Relaxed structures: amorphous Si37Sr37Al26 oxide

A learned potential made each cell by melting and quenching, and DFT then relaxed it at 0 K.

A cell of the glass, with its volume free (Al10O60Si15Sr15), relaxed in r2SCAN+rVV10:
100
Lattice="11.4598 0 0 0 11.4598 0 0 0 11.4598" pbc="T T T"
Si 4.702 4.712 0.063
Al 0.121 8.461 0.05
Sr 4.192 1.619 0.159
O 8.828 1.894 0.389
O 1.742 2.6 0.524
O 1.714 8.984 0.5
O 8.531 9.753 0.648
O 5.412 3.499 0.912
Al 6.791 9.936 0.933
O 3.59 5.492 0.987
O 0.036 0.409 1.054
Sr 7.826 6.648 1.105
Si 0.713 1.797 1.478
O 10.762 8.342 1.678
Si 9.278 2.499 1.777
O 6.361 8.474 1.79
O 10.892 2.816 1.882
O 6.493 11.356 1.873
O 3.769 8.665 1.962
O 8.551 3.926 2.088
Si 2.199 8.833 2.051
Sr 1.764 4.563 2.458
O 4.199 0.908 2.581
O 10.998 5.753 2.648
O 1.556 7.423 2.628
Sr 10.159 10.573 2.63
Si 11.373 7.314 2.788
O 1.408 1.757 2.944
Al 5.139 8.573 3.027
Si 5.498 0.079 3.121
O 8.944 1.52 3.088
O 1.716 10.023 3.053
Sr 5.137 4.734 3.25
O 7.356 5.886 3.257
Al 3.022 1.722 3.641
Si 8.151 4.563 3.554
O 5.097 10.127 3.834
O 3.401 3.361 3.917
O 4.948 7.196 4.08
O 7.142 3.474 4.253
O 10.932 7.53 4.334
O 6.218 0.863 4.356
Al 7.668 1.804 4.351
Al 10.834 5.684 4.544
Sr 11.003 2.155 4.616
O 9.395 4.642 4.6
Si 1.626 10.661 4.596
O 0.754 4.521 4.722
O 0.061 11.152 4.69
O 2.674 0.453 4.827
O 7.246 7.938 5.295
Si 5.83 7.186 5.468
O 8.634 1.739 5.785
O 1.963 9.611 5.778
O 5.786 5.716 6.131
Sr 4.611 11.112 6.183
O 11.002 5.791 6.419
O 4.922 8.3 6.399
O 8.622 10.296 6.399
Al 0.809 4.481 6.48
Al 8.05 8.658 6.669
O 11.363 3.02 6.842
Sr 11.101 9.923 6.839
Sr 8.171 4.283 6.855
Sr 2.577 7.456 6.875
Al 8.597 0.468 6.99
O 9.567 7.904 6.996
O 4.621 1.735 7.507
O 2.067 4.969 7.537
Si 10.707 6.941 7.548
Sr 4.415 4.305 7.702
O 7.054 0.593 7.83
O 10.216 0.734 7.773
O 0.507 7.842 7.917
O 6.99 8.162 8.01
Si 5.406 8.465 8.003
Si 10.66 2.33 8.152
O 5.277 10.067 8.322
Si 5.977 1.749 8.358
O 6.538 3.267 8.381
O 9.283 3.025 8.593
O 10.103 5.994 8.737
O 4.326 7.56 8.778
O 0.268 2.262 9.354
Al 6.474 10.814 9.458
O 8.273 10.372 9.579
O 5.88 1.066 9.877
Sr 1.505 4.211 10.052
O 3.959 4.036 10.207
Si 9.924 6.396 10.302
Sr 10.27 0.639 10.448
O 8.891 7.725 10.416
Sr 7.573 3.559 10.607
Si 9.013 9.348 10.592
O 10.636 9.612 10.554
O 11.401 6.845 10.85
O 5.933 9.907 10.897
O 9.211 5.245 11.098
O 5.915 5.767 11.169
Sr 4.46 7.813 11.195

A cell of the glass, with its volume free (Al10O60Si15Sr15), relaxed in r2SCAN+rVV10:
100
Lattice="11.2116 0 0 0 11.2116 0 0 0 11.2116" pbc="T T T"
O 7.269 0.489 0.046
O 0.423 1.972 0.042
O 3.429 8.417 0.102
O 8.498 8.319 0.158
Si 4.792 9.333 0.271
O 2.977 1.29 0.438
Al 9.837 9.3 0.435
Si 1.865 2.516 0.632
O 9.712 3.758 0.806
Al 7.345 7.225 0.864
O 5.981 8.432 0.892
Al 9.845 5.514 1.022
O 4.58 10.548 1.36
O 8.227 5.878 1.53
Al 3.195 0.285 1.902
Sr 2.368 5.139 1.92
Sr 7.255 3.787 2.026
O 1.69 10.689 2.032
O 11.086 6.034 2.141
O 10.016 9.569 2.12
O 1.679 2.832 2.199
Sr 7.014 10.585 2.208
Sr 1.115 8.403 2.271
Sr 10.595 2.557 2.829
O 7.671 8.092 2.888
O 8.117 1.436 3.318
O 3.635 1.102 3.41
O 4.453 3.703 3.54
O 6.235 5.855 3.508
Al 9.268 8.818 3.509
O 3.569 6.388 3.807
Al 10.709 6.02 3.911
Si 6.653 7.366 3.946
O 9.513 4.537 3.996
O 10.557 7.798 4.102
O 1.084 5.16 4.198
O 5.295 8.269 4.215
O 2.562 8.826 4.247
Si 3.731 2.452 4.288
Al 4.797 5.239 4.344
O 8.513 10.2 4.294
Si 8.8 0.587 4.548
Sr 1.426 11.136 4.499
O 10.379 0.922 4.646
Si 3.731 7.805 4.631
O 2.282 2.86 4.94
O 7.524 7.304 5.312
Si 1.403 4.189 5.46
O 4.674 2.102 5.609
Si 9.777 4.425 5.617
O 11.141 3.44 5.803
O 10.356 5.907 5.903
O 8.108 0.925 6.031
O 5.016 5.187 6.057
O 3.646 7.515 6.245
Sr 0.944 7.656 6.459
O 8.666 3.916 6.648
O 0.807 10.18 6.592
O 3.057 0.274 6.664
O 2.033 4.937 6.705
O 6.836 9.527 6.713
Si 7.3 7.96 6.774
Si 4.258 1.331 7.008
Sr 6.309 3.549 7.119
Al 7.226 11.136 7.142
Al 4.579 6.288 7.447
O 5.616 0.552 7.459
Sr 10.098 1.829 7.465
O 6.002 7.364 7.57
Si 1.694 11.008 7.638
O 8.564 7.799 7.718
Sr 4.357 9.363 7.768
O 4.026 2.343 8.212
O 1.041 1.127 8.272
Sr 9.591 5.746 8.392
Sr 1.961 3.623 8.716
O 5.234 5.045 8.742
O 0.326 7.259 8.69
O 8 11.142 8.718
O 3.582 7.131 8.837
O 2.344 10.102 8.79
O 10.798 3.738 9.074
Sr 7.231 8.737 9.507
O 9.057 1.958 9.872
O 5.154 9.956 10.04
Si 8.482 0.493 10.199
Sr 5.123 1.437 10.334
Si 5.596 5.214 10.343
Si 0.338 7.19 10.266
Si 3.296 7.024 10.415
Al 10.324 2.978 10.548
O 6.747 6.363 10.551
O 10.356 6.195 10.714
O 9.725 10.755 10.683
Sr 1.115 10.907 10.652
O 1.774 6.599 10.857
O 5.942 3.796 11.05
O 2.386 3.793 11.061
O 4.253 5.899 11.106
O 0.165 8.61 11.092

A cell of the glass, with its volume free (Al12O63Si15Sr15), relaxed in r2SCAN+rVV10:
105
Lattice="11.598 0 0 0 11.598 0 0 0 11.598" pbc="T T T"
Sr 2.161 4.655 0.087
Si 11.512 1.846 0.336
Si 9.704 4.223 0.251
O 3.085 11.573 0.259
O 8.791 10.773 0.389
O 7.501 1.456 0.462
O 10.913 5.359 0.483
Si 9.958 9.614 0.521
O 1.453 2.335 0.702
Sr 5.765 3.065 0.698
O 6.724 5.748 0.983
Sr 4.829 10.069 1.088
O 4.189 5.056 1.322
O 11.28 10.266 1.266
Al 2.468 1.085 1.461
O 8.852 3.854 1.523
O 0.965 6.997 1.469
O 9.417 8.517 1.575
O 10.729 1.388 1.677
Si 11.561 5.78 1.937
Si 5.386 5.935 1.896
O 5.135 7.518 2.14
O 3.828 1.898 2.253
O 2.853 9.078 2.335
Al 11.438 11.566 2.432
O 0.839 4.587 2.501
O 1.516 0.324 2.705
Sr 8.416 0.913 2.679
O 5.795 0.164 2.827
Al 1.592 7.947 2.786
O 10.416 6.336 2.954
Al 10.244 8.118 3.036
Al 4.033 8.122 3.334
Si 4.863 1.398 3.382
O 5.775 5.292 3.387
Sr 8.57 4.803 3.646
O 5.824 2.708 3.66
O 0.246 8.594 3.685
O 10.465 11.341 3.834
O 2.726 7.112 3.965
O 4.701 9.4 4.255
O 7.446 10.534 4.338
O 9.221 8.394 4.415
Sr 2.352 10.551 4.389
Si 5.662 4.126 4.542
Sr 1.995 4.83 4.493
Al 5.685 10.806 4.501
O 8.642 2.346 4.559
O 4.33 0.608 4.708
Si 8.286 9.449 5.197
O 4.217 3.985 5.303
O 6.87 4.455 5.508
Al 10.585 11.423 5.536
O 10.092 4.158 5.642
Si 9.385 2.643 5.93
O 0.467 5.978 6.038
Sr 11.061 8.21 6.138
O 7.317 8.54 6.105
O 0.445 10.619 6.125
O 9.296 10.348 6.184
O 10.449 1.404 6.285
O 5.661 10.791 6.381
Si 10.837 5.174 6.713
O 2.918 10.594 6.779
Al 3.927 3.439 6.985
Al 4.261 0.062 7.127
Al 6.065 9.139 7.102
O 3.93 1.753 7.317
O 8.561 2.738 7.324
O 2.394 4.282 7.333
O 9.83 6.223 7.423
Si 1.434 10.387 7.449
Sr 7.748 0.384 7.509
Sr 7.545 4.945 7.733
Sr 2.74 6.915 7.678
O 11.37 4.088 7.82
O 5 7.928 7.763
O 1.218 8.825 7.878
O 5.057 4.293 8.012
Si 1.249 4.283 8.541
O 6.792 9.835 8.568
O 1.181 11.433 8.622
Sr 10.788 1.699 8.9
O 4.662 11.312 8.869
O 1.256 5.734 9.282
O 1.309 3.05 9.522
Al 5.408 7.51 9.451
Si 4.863 4.545 9.617
Si 5.683 10.315 9.643
O 8.572 0.593 9.674
Sr 2.882 1.34 9.789
O 4.33 6.108 9.761
O 7.02 6.94 9.768
Sr 10.574 6.777 9.861
O 6.376 4.359 10.211
O 4.944 9.01 10.327
O 3.986 3.466 10.417
O 8.904 5.048 10.67
O 10.51 8.986 10.74
Sr 1.114 10.162 10.816
O 0.088 0.675 10.871
Al 7.281 5.688 10.935
O 6.412 11.067 10.885
Si 7.906 0.253 11.091
O 10.569 2.995 11.191

A cell of the glass, with its volume free (Al10O60Si15Sr15), relaxed in r2SCAN+rVV10:
100
Lattice="11.2111 0 0 0 11.2111 0 0 0 11.2111" pbc="T T T"
Si 1.17 7.021 0.074
O 5.204 1.945 0.223
O 9.758 3.848 0.192
O 2.495 6.163 0.241
O 10.972 6.174 0.281
O 3.938 10.57 0.27
O 5.509 6.996 0.382
O 8.295 1.243 0.759
Si 7.5 11.054 0.759
O 1.137 8.384 0.869
O 1.338 1.384 1.037
Si 10.606 4.866 1.189
O 8.461 9.745 1.185
O 0.669 4.073 1.717
Sr 7.595 7.221 1.817
Al 4.703 10.599 1.825
Al 4.741 2.238 1.927
O 6.372 10.999 1.925
Sr 10.252 1.746 2.048
O 3.704 3.626 1.95
O 6.561 5.011 1.991
Sr 1.832 10.329 1.98
O 10.684 10.592 2.016
Sr 4.119 6.057 2.166
O 9.59 5.313 2.347
O 4.358 8.948 2.4
O 3.958 0.805 2.597
Si 9.387 9.845 2.638
O 6.191 2.641 2.924
O 9.518 8.293 3.044
Si 6.497 4.192 3.382
Sr 2.009 2.886 3.457
O 8.649 10.714 3.781
Si 4.92 8.721 3.913
Al 9.575 4.739 3.997
O 6.327 7.952 4.023
O 7.865 4.373 4.235
Sr 6.624 0.719 4.342
O 10.408 3.17 4.29
O 5.251 4.804 4.277
O 1.818 9.745 4.34
O 2.682 5.219 4.518
O 4.826 10.205 4.617
O 3.73 8.002 4.835
O 0.373 0.764 5.037
Sr 0.978 7 4.963
O 9.948 5.923 5.201
Si 3.937 4.475 5.25
Sr 8.778 8.37 5.325
O 3.551 2.923 5.448
Al 3.277 9.714 5.51
Si 0.802 10.436 5.467
Al 10.745 2.159 5.69
O 10.937 9.322 5.865
O 6.705 2.851 6.097
O 2.048 10.64 6.547
O 5.249 0.67 6.634
Sr 5.361 7.349 6.634
O 9.397 1.728 6.701
Sr 8.348 4.604 6.709
O 4.416 5.137 6.715
O 0.648 3.088 6.784
O 4.181 9.43 7.067
Si 6.022 2.022 7.239
O 7.636 6.994 7.205
O 0.966 5.844 7.255
Sr 2.799 1.558 7.404
Si 5.227 10.528 7.604
Si 1.165 4.289 7.719
O 6.703 9.879 7.668
O 7.151 1.348 8.214
Si 8.787 1.445 8.17
O 4.965 2.744 8.213
Al 4.31 4.355 8.279
O 2.597 3.961 8.372
Al 0.052 6.281 8.742
O 9.573 6.274 8.653
Si 8.186 7.103 8.723
O 9.171 0.017 8.842
O 8.992 2.872 8.973
O 4.883 7.447 8.995
O 4.584 11.093 8.963
O 0.228 4.482 9.122
Al 7.74 10.169 9.06
O 8.506 8.586 9.308
O 7.213 6.25 9.744
O 0.924 7.459 9.668
O 4.961 4.951 9.799
Sr 3.154 9.007 9.77
O 0.259 1.92 9.932
Al 10.404 3.247 9.896
O 2.817 1.545 10.028
Si 5.559 6.489 10.089
O 1.245 10.659 10.322
Al 4.356 0.743 10.48
O 6.919 10.652 10.514
Si 1.388 1 10.669
Sr 10.477 9.518 10.757
Sr 2.523 3.79 11.134
Sr 7.147 3.403 11.183

A cell of the glass, with its volume free (Al10O60Si15Sr15), relaxed in r2SCAN+rVV10:
100
Lattice="11.326 0 0 0 11.326 0 0 0 11.326" pbc="T T T"
O 5.417 2.946 0.436
Sr 7.875 7.062 0.396
Al 6.61 4.099 0.737
Al 0.174 6.563 0.65
O 3.611 6.948 0.692
Sr 4.15 1.001 0.821
O 9.9 5.768 0.787
O 6.011 10.613 0.781
Sr 0.213 1.449 1.093
Si 9.555 4.213 1.123
Si 10.557 9.417 1.194
O 5.837 8.107 1.3
O 0.212 8.155 1.341
O 1.235 5.42 1.448
O 5.883 5.562 1.474
O 9.03 8.951 1.603
O 8.088 3.932 1.739
Si 4.834 6.817 1.711
O 8.958 0.699 1.979
Si 5.685 9.63 2.028
O 2.284 1.755 2.089
O 10.69 3.691 2.219
O 11.083 10.52 2.261
O 4.175 9.933 2.499
Si 0.558 4.739 2.759
Sr 2.293 8.027 2.914
Si 9.92 0.038 3.104
O 4.446 6.864 3.247
Al 8.425 8.971 3.309
O 6.758 9.501 3.257
O 11.048 5.954 3.472
Al 2.485 2.512 3.626
O 1.667 4.061 3.642
O 10.671 1.211 3.872
O 4.255 2.432 3.93
Sr 8.551 2.496 3.929
O 8.774 7.37 3.933
Sr 6.38 5.562 4.048
O 9.189 10.316 4.144
Si 9.71 6.121 4.446
O 1.623 9.826 4.355
O 8.758 4.827 4.46
Sr 3.634 11.077 4.596
O 6.436 3.402 5.146
O 1.973 1.785 5.162
Si 5.077 2.55 5.354
O 1.848 7.184 5.423
Al 1.544 8.875 5.767
O 5.422 1.072 5.935
O 10.382 6.167 5.918
Sr 0.097 0.332 5.994
O 5.88 6.405 6.109
O 5.136 9.588 6.114
Al 0.802 6.005 6.169
Sr 7.316 10.904 6.196
O 8.966 1.45 6.31
Al 2.232 2.893 6.508
O 4.017 3.195 6.486
O 1.522 4.482 6.52
O 11.273 9.007 6.53
Al 5.802 7.997 6.651
O 2.617 9.837 6.817
Sr 8.274 4.304 6.884
O 7.37 8.574 7.241
Sr 4.006 5.52 7.414
Si 4.082 9.641 7.445
O 1.76 1.818 7.841
O 0.667 6.834 7.852
O 4.421 8.055 7.864
Si 11.173 8.325 7.985
Al 9.06 1.239 8.054
O 6.298 4.051 8.316
O 10.357 0.16 8.547
Sr 5.292 1.698 8.497
O 9.664 8.037 8.483
O 9.558 2.845 8.597
O 7.707 6.292 8.596
Si 8.049 7.917 8.559
O 7.535 0.666 8.673
O 4.495 10.574 8.672
O 0.683 9.178 9.032
O 10.883 4.924 9.192
O 2.314 5.131 9.16
Si 0.912 5.853 9.195
Si 6.584 5.259 9.33
Si 1.855 1.75 9.457
Al 0.077 10.651 9.648
Si 10.555 3.432 9.687
O 5.243 6.042 9.744
O 7.475 8.586 9.918
O 3.28 2.195 10.044
O 0.648 2.729 10.07
O 1.398 0.351 10.189
Sr 4.757 8.463 10.258
O 0.727 6.847 10.413
O 7.409 4.823 10.672
Sr 8.019 10.983 10.89
O 10.469 10.216 11.108
O 9.827 3.272 11.157
Sr 3.451 4.56 11.176

A cell of the glass, with its volume free (Al10O60Si15Sr15), relaxed in r2SCAN+rVV10:
100
Lattice="11.1753 0 0 0 11.1753 0 0 0 11.1753" pbc="T T T"
O 6.45 7.134 0.039
O 3.623 4.539 0.145
O 7.217 10.759 0.053
O 8.854 3.153 0.381
Al 4.998 8.016 0.365
O 1.576 9.052 0.394
Sr 0.718 0.061 0.52
Sr 6.409 4.646 0.551
O 9.965 9.773 0.829
Sr 10.345 5.082 1.111
Al 9.099 1.636 1.298
O 2.979 2.41 1.572
Si 3.455 4.034 1.69
Si 7.074 10.712 1.665
O 9.953 7.352 1.829
Sr 1.964 7.302 1.916
O 10.648 1.682 2.115
O 4.74 7.764 2.06
Si 9.507 8.874 2.128
O 7.853 9.336 2.211
O 5.565 10.944 2.218
O 7.944 0.811 2.303
O 2.075 0.069 2.426
O 4.888 3.997 2.474
O 2.335 4.897 2.472
Si 2.651 1.474 2.888
Si 5.419 7.763 3.521
O 10.082 9.422 3.547
Si 10.999 2.287 3.577
O 10.351 3.771 3.605
O 6.707 6.772 3.715
O 3.959 1.213 3.786
O 1.463 2.249 3.786
Al 4.752 10.711 3.953
O 5.795 9.216 4.063
O 1.582 8.044 4.186
O 4.136 7.223 4.45
Sr 0.903 10.525 4.473
Sr 5.648 2.802 4.64
Sr 8.01 10.36 4.587
O 10.381 1.353 4.764
Sr 2.614 5.052 4.836
O 3.356 9.826 4.781
Si 2.959 8.266 5.009
O 8.821 5.693 5.079
Al 10.15 4.549 5.182
Si 7.471 6.64 5.19
O 5.671 0.231 5.388
Sr 10.617 7.618 5.512
O 0.437 5.367 5.58
O 8.044 8.08 5.719
O 7.789 1.97 6.056
O 3.767 3.313 6.092
O 6.435 5.872 6.163
Al 9.601 1.734 6.339
O 2.711 7.591 6.461
O 9.908 3.481 6.562
O 0.143 9.68 6.674
O 9.08 11.075 6.725
Si 5.118 11.027 6.891
O 3.82 0.82 7.189
Si 3.36 2.394 7.332
O 5.141 9.487 7.283
O 10.996 0.995 7.645
Si 7.213 1.819 7.569
O 1.738 2.552 7.599
Si 10.411 10.603 7.581
O 6.181 3.063 7.719
Sr 4.85 6.916 7.772
Sr 7.541 9.303 7.848
O 6.38 0.459 7.88
Sr 7.873 4.987 7.873
O 0.035 7.047 7.915
Al 1.736 7.443 7.916
Sr 0.461 4.727 8.006
O 8.432 2.146 8.589
O 2.569 5.938 8.599
O 7.128 7.146 8.626
Si 0.871 1.718 8.729
O 3.877 2.9 8.803
O 2.075 8.764 8.923
O 9.912 10.167 9.06
Si 5.367 3.432 9.155
O 5.651 4.993 9.283
O 11.018 2.776 9.501
O 1.737 0.824 9.684
Al 9.378 2.334 10.031
Si 7.684 7.169 10.149
Sr 10.919 7.93 10.231
O 8.428 8.601 10.225
O 5.933 2.613 10.412
Al 2.676 5.728 10.376
O 8.666 5.891 10.387
Al 2.845 8.86 10.424
Al 8.899 10.281 10.654
O 3.556 7.208 10.845
O 4.437 9.536 10.819
O 9.51 0.823 10.916
O 1.028 5.89 10.976
Sr 4.535 0.763 11.07
